Relaxed crystal structures

BaScSb (P4/nmm), relaxed in r2SCAN+rVV10:
{"group": "P4/nmm", "origin": 2, "cell": {"a": 4.707, "c": 8.842}, "sites": [["Ba", "2c", 0.25, 0.25, 0.6463], ["Sc", "2a", 0.75, 0.25, 0], ["Sb", "2c", 0.25, 0.25, 0.218]]}

NaScSe (P4/nmm), relaxed in r2SCAN+rVV10:
{"group": "P4/nmm", "origin": 2, "cell": {"a": 3.7, "c": 11.675}, "sites": [["Na", "2c", 0.25, 0.25, 0.1091], ["Se", "2c", 0.25, 0.25, 0.3526], ["Sc", "2c", 0.25, 0.25, 0.5856]]}

ScAgCd (I4mm), relaxed in r2SCAN+rVV10:
{"group": "I4mm", "cell": {"a": 3.555, "c": 9.278}, "sites": [["Sc", "2a", 0, 0, 0], ["Ag", "2a", 0, 0, 0.6681], ["Cd", "2a", 0, 0, 0.326]]}

PdScTe (F-43m), relaxed in r2SCAN:
{"group": "F-43m", "cell": {"a": 6.415}, "sites": [["Sc", "4a", 0, 0, 0], ["Pd", "4c", 0.25, 0.25, 0.25], ["Te", "4b", 0.5, 0.5, 0.5]]}

ScHgPb (F-43m), relaxed in r2SCAN:
{"group": "F-43m", "cell": {"a": 6.836}, "sites": [["Sc", "4a", 0, 0, 0], ["Hg", "4c", 0.25, 0.25, 0.25], ["Pb", "4b", 0.5, 0.5, 0.5]]}

BiScTe (P4/nmm), relaxed in r2SCAN+rVV10:
{"group": "P4/nmm", "origin": 2, "cell": {"a": 4.095, "c": 10.115}, "sites": [["Bi", "2c", 0.25, 0.25, 0.0617], ["Sc", "2c", 0.25, 0.25, 0.3714], ["Te", "2c", 0.25, 0.25, 0.6594]]}

LiScBi (F-43m), relaxed in r2SCAN:
{"group": "F-43m", "cell": {"a": 6.418}, "sites": [["Sc", "4a", 0, 0, 0], ["Li", "4c", 0.25, 0.25, 0.25], ["Bi", "4b", 0.5, 0.5, 0.5]]}

CdScTe (P4/nmm), relaxed in r2SCAN+rVV10:
{"group": "P4/nmm", "origin": 2, "cell": {"a": 4.101, "c": 8.659}, "sites": [["Cd", "2a", 0.75, 0.25, 0], ["Sc", "2c", 0.25, 0.25, 0.3008], ["Te", "2c", 0.25, 0.25, 0.6491]]}

PdScTe (Pnma), relaxed in r2SCAN:
{"group": "Pnma", "cell": {"a": 6.932, "b": 4.241, "c": 8.237}, "sites": [["Sc", "4c", 0.035, 0.25, 0.1944], ["Pd", "4c", 0.1515, 0.25, 0.5694], ["Te", "4c", 0.7515, 0.25, 0.6149]]}

ScZrTi (P-6m2), relaxed in r2SCAN+rVV10:
{"group": "P-6m2", "cell": {"a": 4.853, "c": 3.086}, "sites": [["Sc", "1a", 0, 0, 0], ["Ti", "1d", "1/3", "2/3", 0.5], ["Zr", "1f", "2/3", "1/3", 0.5]]}
